Relaxed structures from a DFT study of the Σ55 (756)[11-2] symmetric tilt grain boundary in fcc Rh

They can include metastable forms and reference structures, such as a clean host or a free molecule. Learned potentials proposed many of the starting structures, and made any amorphous part.

One form of the boundary (Rh148), relaxed in r2SCAN:
148
Lattice="4.6548 0 0 1.5516 16.2733 0 0 0 27.2434" pbc="T T T"
Rh 1.167 11.529 0.156
Rh 3.503 10.201 0.366
Rh 1.173 8.871 0.561
Rh 3.498 7.551 0.705
Rh 1.167 6.232 0.894
Rh 3.492 4.884 1.061
Rh 1.169 3.541 1.235
Rh 3.492 2.207 1.428
Rh 1.167 0.879 1.613
Rh 5.038 15.848 1.79
Rh 2.716 14.529 1.946
Rh 5.041 13.174 2.117
Rh 2.706 11.824 2.308
Rh 5.047 10.486 2.542
Rh 2.728 9.167 2.75
Rh 5.044 7.867 2.933
Rh 2.725 6.534 3.039
Rh 5.034 5.181 3.188
Rh 2.703 3.826 3.399
Rh 0.391 2.485 3.589
Rh 2.731 1.178 3.836
Rh 1.937 16.155 4.023
Rh 4.28 14.819 4.122
Rh 1.953 13.487 4.221
Rh 4.246 12.115 4.421
Rh 1.956 10.773 4.729
Rh 4.231 6.845 5.236
Rh 1.925 8.202 5.181
Rh 4.25 9.556 5.158
Rh 1.903 5.528 5.279
Rh 4.309 4.074 5.455
Rh 1.837 2.647 5.8
Rh 1.923 0.114 6.275
Rh 4.211 1.516 6.334
Rh 5.795 15.075 6.32
Rh 5.803 12.471 6.397
Rh 3.475 13.703 6.356
Rh 2.699 4.334 7.366
Rh 5.026 5.567 7.408
Rh 2.691 6.938 7.443
Rh 2.659 9.652 7.43
Rh 5.026 8.25 7.488
Rh 4.94 10.784 7.964
Rh 2.758 12.211 8.309
Rh 5.006 13.665 8.484
Rh 2.68 14.982 8.528
Rh 3.476 0.066 8.583
Rh 1.147 1.419 8.605
Rh 3.507 2.637 9.035
Rh 1.142 3.978 9.342
Rh 3.504 5.35 9.542
Rh 1.177 6.682 9.641
Rh 3.489 8.018 9.741
Rh 1.179 9.315 9.928
Rh 3.494 10.621 10.175
Rh 1.151 11.963 10.365
Rh 3.483 13.318 10.576
Rh 5.829 14.671 10.725
Rh 3.493 16.004 10.83
Rh 4.28 1.03 11.014
Rh 1.944 2.349 11.222
Rh 4.258 3.687 11.455
Rh 1.938 5.038 11.646
Rh 4.267 6.392 11.818
Rh 1.935 7.711 11.974
Rh 4.27 9.016 12.151
Rh 1.941 10.344 12.335
Rh 4.272 11.678 12.529
Rh 1.941 13.021 12.702
Rh 4.27 14.368 12.87
Rh 1.947 15.687 13.059
Rh 2.724 0.734 13.203
Rh 0.399 2.064 13.397
Rh 2.718 3.393 13.607
Rh 5.04 4.744 13.778
Rh 2.704 6.073 13.988
Rh 5.033 7.403 14.183
Rh 2.708 8.722 14.326
Rh 5.039 10.041 14.516
Rh 2.714 11.389 14.683
Rh 5.037 12.732 14.856
Rh 2.714 14.066 15.05
Rh 5.039 15.394 15.235
Rh 1.169 0.426 15.411
Rh 3.491 1.744 15.567
Rh 1.166 3.099 15.739
Rh 3.5 4.45 15.93
Rh 1.159 5.787 16.163
Rh 3.478 7.106 16.372
Rh 1.162 8.406 16.555
Rh 3.481 9.739 16.661
Rh 1.172 11.092 16.809
Rh 3.504 12.447 17.02
Rh 5.815 13.788 17.211
Rh 3.475 15.095 17.458
Rh 4.269 0.119 17.645
Rh 1.926 1.454 17.744
Rh 4.254 2.787 17.843
Rh 1.961 4.158 18.043
Rh 4.251 5.5 18.35
Rh 1.957 6.717 18.78
Rh 4.282 8.071 18.802
Rh 1.975 9.428 18.858
Rh 4.303 10.745 18.901
Rh 1.897 12.199 19.077
Rh 4.37 13.626 19.422
Rh 0.412 1.199 19.942
Rh 4.283 16.16 19.897
Rh 2.731 2.57 19.977
Rh 0.404 3.803 20.019
Rh 1.995 14.758 19.955
Rh 1.18 10.707 21.03
Rh 3.507 11.939 20.988
Rh 3.547 6.621 21.052
Rh 1.18 8.023 21.11
Rh 3.515 9.335 21.065
Rh 1.266 5.489 21.585
Rh 3.449 4.062 21.93
Rh 3.527 1.292 22.149
Rh 1.2 2.609 22.106
Rh 5.06 14.854 22.227
Rh 2.73 16.208 22.205
Rh 2.699 13.637 22.657
Rh 5.064 12.295 22.964
Rh 2.702 10.923 23.164
Rh 5.03 9.591 23.263
Rh 2.718 8.255 23.362
Rh 5.027 6.958 23.549
Rh 2.712 5.652 23.796
Rh 5.055 4.31 23.987
Rh 2.724 2.956 24.198
Rh 0.378 1.602 24.346
Rh 2.714 0.269 24.452
Rh 1.926 15.243 24.635
Rh 4.262 13.924 24.844
Rh 1.948 12.586 25.077
Rh 4.269 11.236 25.268
Rh 1.939 9.881 25.44
Rh 4.272 8.562 25.596
Rh 1.936 7.257 25.772
Rh 4.266 5.929 25.957
Rh 1.934 4.595 26.151
Rh 4.266 3.252 26.324
Rh 1.936 1.905 26.491
Rh 4.26 0.586 26.681
Rh 3.482 15.539 26.824
Rh 5.807 14.209 27.019
Rh 3.488 12.881 27.229

One form of the boundary (Rh146), relaxed in r2SCAN:
146
Lattice="4.6548 0 0 1.5516 16.2733 0 0 0 26.8864" pbc="T T T"
Rh 5.828 12.852 0.042
Rh 3.517 11.514 0.245
Rh 1.192 10.182 0.407
Rh 3.505 8.857 0.571
Rh 1.164 7.548 0.696
Rh 3.48 6.211 0.823
Rh 1.148 4.871 0.987
Rh 3.484 3.528 1.162
Rh 1.16 2.199 1.362
Rh 3.497 0.874 1.562
Rh 2.716 15.832 1.771
Rh 5.038 14.494 1.984
Rh 2.715 13.145 2.183
Rh 5.056 11.804 2.414
Rh 2.735 10.482 2.626
Rh 5.047 9.185 2.8
Rh 2.716 7.851 2.893
Rh 5.037 6.515 2.972
Rh 2.687 5.161 3.112
Rh 0.363 3.812 3.321
Rh 2.706 2.474 3.517
Rh 0.399 1.169 3.773
Rh 4.274 16.136 3.968
Rh 1.955 14.803 4.098
Rh 4.255 13.439 4.308
Rh 1.959 12.104 4.594
Rh 4.239 8.18 5.129
Rh 1.915 9.522 5.075
Rh 4.246 10.868 5.057
Rh 4.214 5.511 5.191
Rh 1.885 6.82 5.155
Rh 1.972 4.058 5.378
Rh 4.159 2.652 5.719
Rh 4.26 0.121 6.195
Rh 1.886 1.502 6.156
Rh 3.48 15.047 6.248
Rh 5.805 13.792 6.298
Rh 5.015 4.328 7.272
Rh 2.691 5.56 7.311
Rh 5.012 6.923 7.336
Rh 2.682 8.254 7.359
Rh 5.024 9.583 7.396
Rh 2.673 10.964 7.365
Rh 4.952 12.136 7.898
Rh 2.768 13.565 8.219
Rh 5.019 15.034 8.39
Rh 1.136 0.086 8.454
Rh 3.477 1.455 8.467
Rh 1.177 2.665 8.942
Rh 3.453 3.991 9.238
Rh 1.158 5.362 9.432
Rh 3.489 6.699 9.515
Rh 1.159 8.032 9.589
Rh 3.489 9.358 9.674
Rh 1.188 10.661 9.859
Rh 3.501 11.977 10.101
Rh 5.818 13.322 10.279
Rh 3.495 14.679 10.501
Rh 5.826 16.027 10.673
Rh 1.956 1.051 10.871
Rh 4.268 2.37 11.109
Rh 1.918 3.709 11.346
Rh 4.245 5.056 11.528
Rh 1.927 6.406 11.694
Rh 4.257 7.735 11.801
Rh 1.943 9.052 11.92
Rh 4.285 10.36 12.092
Rh 1.954 11.694 12.261
Rh 4.281 13.03 12.447
Rh 1.945 14.374 12.633
Rh 4.277 15.698 12.847
Rh 0.404 0.76 13.06
Rh 2.724 2.087 13.261
Rh 0.378 3.421 13.485
Rh 2.689 4.76 13.688
Rh 5.015 6.091 13.85
Rh 2.702 7.417 14.014
Rh 5.043 8.725 14.139
Rh 2.727 10.063 14.267
Rh 5.058 11.402 14.43
Rh 2.722 12.745 14.605
Rh 5.046 14.075 14.805
Rh 2.71 15.4 15.006
Rh 3.49 0.441 15.214
Rh 1.168 1.78 15.427
Rh 3.492 3.129 15.626
Rh 1.151 4.469 15.857
Rh 3.471 5.791 16.069
Rh 1.159 7.088 16.243
Rh 3.491 8.422 16.336
Rh 1.17 9.758 16.416
Rh 3.519 11.113 16.555
Rh 1.188 12.461 16.764
Rh 3.5 13.799 16.96
Rh 5.808 15.104 17.216
Rh 1.933 0.137 17.411
Rh 4.252 1.47 17.541
Rh 1.951 2.834 17.751
Rh 4.247 4.17 18.038
Rh 1.961 5.405 18.5
Rh 4.291 6.751 18.518
Rh 1.967 8.093 18.572
Rh 4.321 9.453 18.598
Rh 1.993 10.762 18.634
Rh 4.234 12.215 18.821
Rh 2.047 13.621 19.162
Rh 4.32 14.771 19.599
Rh 1.946 16.153 19.638
Rh 2.726 1.227 19.691
Rh 0.401 2.481 19.741
Rh 1.192 11.945 20.716
Rh 3.533 5.31 20.808
Rh 1.183 6.69 20.84
Rh 3.525 8.019 20.802
Rh 1.195 9.351 20.779
Rh 3.515 10.714 20.755
Rh 1.255 4.137 21.341
Rh 3.439 2.709 21.663
Rh 1.188 1.239 21.834
Rh 2.73 14.818 21.91
Rh 5.07 16.187 21.897
Rh 5.029 13.608 22.385
Rh 2.753 12.282 22.681
Rh 5.049 10.911 22.876
Rh 5.047 8.241 23.032
Rh 2.717 9.575 22.958
Rh 2.717 6.915 23.117
Rh 5.019 5.613 23.303
Rh 2.705 4.296 23.545
Rh 0.389 2.951 23.723
Rh 2.712 1.595 23.944
Rh 0.38 0.247 24.116
Rh 4.25 15.223 24.314
Rh 1.938 13.903 24.552
Rh 4.289 12.564 24.789
Rh 1.962 11.217 24.971
Rh 4.28 9.867 25.137
Rh 1.949 8.538 25.244
Rh 4.263 7.221 25.363
Rh 1.921 5.913 25.535
Rh 4.252 4.579 25.705
Rh 1.925 3.244 25.891
Rh 4.261 1.899 26.077
Rh 1.929 0.575 26.29
Rh 5.802 15.514 26.503
Rh 3.483 14.186 26.704

One form of the boundary (Rh144), relaxed in r2SCAN:
144
Lattice="4.6548 0 0 1.5516 16.2733 0 0 0 26.5371" pbc="T T T"
Rh 5.851 12.857 0.167
Rh 3.534 11.523 0.341
Rh 1.196 10.192 0.476
Rh 3.5 8.861 0.608
Rh 1.155 7.535 0.686
Rh 3.46 6.198 0.791
Rh 1.121 4.856 0.924
Rh 3.459 3.518 1.111
Rh 1.14 2.194 1.326
Rh 3.493 0.867 1.559
Rh 2.713 15.819 1.823
Rh 5.037 14.485 2.075
Rh 2.736 13.146 2.33
Rh 5.071 11.825 2.545
Rh 2.727 10.512 2.713
Rh 5.043 9.181 2.805
Rh 5.014 6.497 2.928
Rh 2.7 7.841 2.873
Rh 2.66 5.147 3.052
Rh 4.992 3.804 3.259
Rh 2.683 2.472 3.469
Rh 0.392 1.168 3.76
Rh 4.266 16.142 3.98
Rh 1.928 14.78 4.21
Rh 4.294 13.447 4.544
Rh 1.926 12.19 4.925
Rh 4.25 10.838 4.987
Rh 4.188 5.482 5.13
Rh 1.864 6.796 5.095
Rh 4.221 8.149 5.078
Rh 1.907 9.49 5.052
Rh 1.938 4.063 5.311
Rh 4.128 2.669 5.661
Rh 4.256 0.122 6.155
Rh 1.859 1.548 6.176
Rh 3.456 15.177 6.221
Rh 4.995 4.337 7.21
Rh 2.671 5.548 7.242
Rh 4.997 12.358 7.208
Rh 5 6.913 7.262
Rh 2.676 8.237 7.282
Rh 5.009 9.59 7.296
Rh 2.697 10.92 7.322
Rh 2.631 13.496 7.843
Rh 5.088 14.928 8.161
Rh 1.132 0.112 8.365
Rh 3.452 1.444 8.434
Rh 1.173 2.668 8.849
Rh 3.438 3.996 9.165
Rh 1.139 5.356 9.359
Rh 3.47 6.694 9.427
Rh 1.151 8.037 9.477
Rh 3.492 9.369 9.533
Rh 1.17 10.705 9.603
Rh 3.525 12.01 9.799
Rh 5.837 13.333 10.044
Rh 3.497 14.677 10.254
Rh 5.813 16.022 10.503
Rh 1.95 1.053 10.769
Rh 4.256 2.371 11.011
Rh 1.895 3.707 11.271
Rh 4.225 5.044 11.453
Rh 1.919 6.399 11.59
Rh 4.259 7.734 11.677
Rh 1.947 9.063 11.755
Rh 4.293 10.394 11.858
Rh 1.976 11.711 12.024
Rh 4.293 13.041 12.209
Rh 1.959 14.379 12.422
Rh 4.282 15.704 12.691
Rh 0.399 0.764 12.924
Rh 2.714 2.092 13.165
Rh 0.356 3.416 13.435
Rh 2.672 4.75 13.61
Rh 5.011 6.081 13.745
Rh 2.706 7.412 13.876
Rh 5.051 8.738 13.955
Rh 2.746 10.075 14.06
Rh 5.085 11.417 14.193
Rh 2.747 12.755 14.379
Rh 5.066 14.079 14.595
Rh 2.713 15.406 14.827
Rh 3.493 0.455 15.091
Rh 1.169 1.788 15.344
Rh 3.47 3.127 15.598
Rh 1.135 4.449 15.813
Rh 3.479 5.761 15.982
Rh 1.164 7.092 16.074
Rh 3.506 8.432 16.142
Rh 1.193 9.776 16.197
Rh 3.546 11.126 16.32
Rh 1.215 12.47 16.528
Rh 3.524 13.801 16.738
Rh 5.814 15.106 17.029
Rh 1.94 0.132 17.249
Rh 4.278 1.494 17.479
Rh 1.912 2.826 17.812
Rh 4.28 4.084 18.194
Rh 1.957 5.436 18.256
Rh 4.299 6.783 18.32
Rh 1.986 8.124 18.347
Rh 4.342 9.477 18.364
Rh 2.018 10.792 18.398
Rh 4.269 12.211 18.579
Rh 2.079 13.605 18.93
Rh 4.347 14.725 19.444
Rh 1.951 16.151 19.423
Rh 2.751 1.097 19.49
Rh 1.21 3.915 20.477
Rh 1.207 9.361 20.53
Rh 3.535 10.726 20.511
Rh 1.212 11.937 20.478
Rh 3.51 5.353 20.591
Rh 1.198 6.683 20.565
Rh 3.531 8.036 20.55
Rh 3.575 2.778 21.112
Rh 1.119 1.345 21.429
Rh 5.074 16.161 21.634
Rh 2.755 14.829 21.703
Rh 5.033 13.605 22.117
Rh 2.768 12.277 22.433
Rh 5.068 10.917 22.627
Rh 5.056 8.236 22.746
Rh 2.736 9.58 22.696
Rh 2.714 6.904 22.802
Rh 5.036 5.568 22.872
Rh 2.682 4.263 23.068
Rh 0.37 2.94 23.312
Rh 2.71 1.597 23.522
Rh 0.393 0.251 23.772
Rh 4.257 15.22 24.037
Rh 1.951 13.902 24.28
Rh 4.311 12.566 24.539
Rh 1.981 11.229 24.722
Rh 1.947 8.539 24.945
Rh 4.287 9.874 24.858
Rh 4.259 7.21 25.024
Rh 1.913 5.88 25.126
Rh 4.23 4.563 25.293
Rh 1.913 3.232 25.478
Rh 4.248 1.894 25.691
Rh 1.924 0.569 25.96
Rh 5.808 15.51 26.192
Rh 3.492 14.182 26.434

The cleaved cell (Rh148, net moment 8.8 μB), relaxed in r2SCAN:
148
Lattice="4.6548 0 0 1.5516 16.2733 0 0 0 40.2434" pbc="T T F"
Rh 2.721 4.396 6.825
Rh 5.047 5.66 6.973
Rh 2.713 6.985 7.131
Rh 5.039 8.305 7.308
Rh 2.709 9.617 7.488
Rh 5.037 10.943 7.671
Rh 2.71 12.277 7.845
Rh 5.033 13.607 8.02
Rh 2.706 14.933 8.193
Rh 5.03 16.262 8.364
Rh 1.144 1.312 8.532
Rh 3.478 2.646 8.666
Rh 1.14 3.953 8.839
Rh 3.489 5.318 9.084
Rh 1.167 6.664 9.265
Rh 3.49 8 9.445
Rh 1.166 9.332 9.626
Rh 3.493 10.659 9.804
Rh 1.164 11.988 9.98
Rh 3.491 13.317 10.151
Rh 5.815 14.655 10.327
Rh 3.479 15.988 10.499
Rh 4.258 1.053 10.666
Rh 1.937 2.385 10.849
Rh 4.27 3.714 11.04
Rh 1.939 5.041 11.229
Rh 4.26 6.374 11.407
Rh 1.925 7.7 11.596
Rh 4.26 9.027 11.776
Rh 1.945 10.361 11.96
Rh 4.278 11.692 12.14
Rh 1.949 13.024 12.308
Rh 4.272 14.355 12.48
Rh 1.94 15.676 12.67
Rh 2.715 0.729 12.826
Rh 0.394 2.063 13.012
Rh 2.719 3.391 13.211
Rh 5.041 4.736 13.388
Rh 2.701 6.066 13.597
Rh 5.025 7.4 13.794
Rh 2.699 8.721 13.956
Rh 5.038 10.043 14.14
Rh 2.72 11.389 14.309
Rh 5.046 12.727 14.488
Rh 2.715 14.061 14.673
Rh 5.032 15.389 14.851
Rh 1.158 0.421 15.032
Rh 3.488 1.746 15.182
Rh 1.165 3.098 15.354
Rh 3.498 4.445 15.544
Rh 1.153 5.782 15.772
Rh 3.468 7.099 15.981
Rh 1.154 8.398 16.175
Rh 3.479 9.735 16.285
Rh 1.173 11.09 16.436
Rh 3.502 12.45 16.644
Rh 5.813 13.793 16.833
Rh 3.469 15.098 17.08
Rh 4.262 0.123 17.257
Rh 1.923 1.458 17.359
Rh 4.254 2.79 17.459
Rh 1.96 4.165 17.662
Rh 4.251 5.502 17.967
Rh 1.955 6.72 18.405
Rh 4.279 8.071 18.42
Rh 1.973 9.426 18.48
Rh 4.301 10.745 18.523
Rh 1.896 12.2 18.699
Rh 4.367 13.625 19.044
Rh 4.282 16.158 19.51
Rh 0.408 1.197 19.556
Rh 2.73 2.569 19.592
Rh 0.402 3.801 19.634
Rh 1.994 14.759 19.57
Rh 3.506 11.938 20.609
Rh 3.546 6.622 20.673
Rh 1.178 8.022 20.733
Rh 3.511 9.334 20.688
Rh 1.179 10.705 20.651
Rh 1.264 5.488 21.199
Rh 3.447 4.064 21.545
Rh 1.198 2.608 21.721
Rh 3.524 1.29 21.764
Rh 5.058 14.857 21.839
Rh 2.728 16.208 21.824
Rh 2.699 13.639 22.277
Rh 5.063 12.302 22.582
Rh 2.702 10.927 22.784
Rh 5.026 9.595 22.885
Rh 2.71 8.26 22.986
Rh 5.02 6.961 23.164
Rh 2.71 5.656 23.411
Rh 5.054 4.313 23.599
Rh 2.724 2.953 23.808
Rh 0.376 1.598 23.959
Rh 2.706 0.262 24.068
Rh 1.916 15.235 24.262
Rh 4.256 13.919 24.472
Rh 1.946 12.582 24.699
Rh 4.268 11.235 24.889
Rh 1.936 9.883 25.062
Rh 4.261 8.558 25.211
Rh 1.929 7.253 25.393
Rh 4.266 5.925 25.57
Rh 1.943 4.59 25.756
Rh 4.272 3.252 25.934
Rh 1.935 1.906 26.104
Rh 4.251 0.584 26.287
Rh 3.474 15.537 26.449
Rh 5.804 14.203 26.647
Rh 3.489 12.872 26.856
Rh 1.167 11.528 27.032
Rh 3.498 10.199 27.231
Rh 1.164 8.866 27.417
Rh 3.492 7.54 27.573
Rh 1.169 6.218 27.763
Rh 3.501 4.888 27.936
Rh 1.175 3.555 28.103
Rh 3.496 2.224 28.283
Rh 1.157 0.891 28.468
Rh 5.028 15.836 28.648
Rh 2.709 14.51 28.836
Rh 5.042 13.178 29.014
Rh 2.718 11.851 29.203
Rh 5.04 10.522 29.394
Rh 2.707 9.19 29.577
Rh 5.031 7.852 29.744
Rh 2.712 6.519 29.916
Rh 5.042 5.181 30.093
Rh 2.716 3.851 30.263
Rh 0.39 2.523 30.439
Rh 2.717 1.196 30.617
Rh 1.938 16.137 30.798
Rh 4.27 14.801 30.978
Rh 1.938 13.455 31.16
Rh 4.243 12.09 31.405
Rh 1.926 10.782 31.578
Rh 4.247 9.449 31.711
Rh 1.927 8.125 31.88
Rh 4.257 6.797 32.05
Rh 1.93 5.471 32.223
Rh 4.261 4.14 32.398
Rh 1.934 2.807 32.572
Rh 4.261 1.481 32.755
Rh 1.936 0.169 32.935
Rh 5.816 15.121 33.113
Rh 3.495 13.797 33.27
Rh 5.824 12.533 33.418
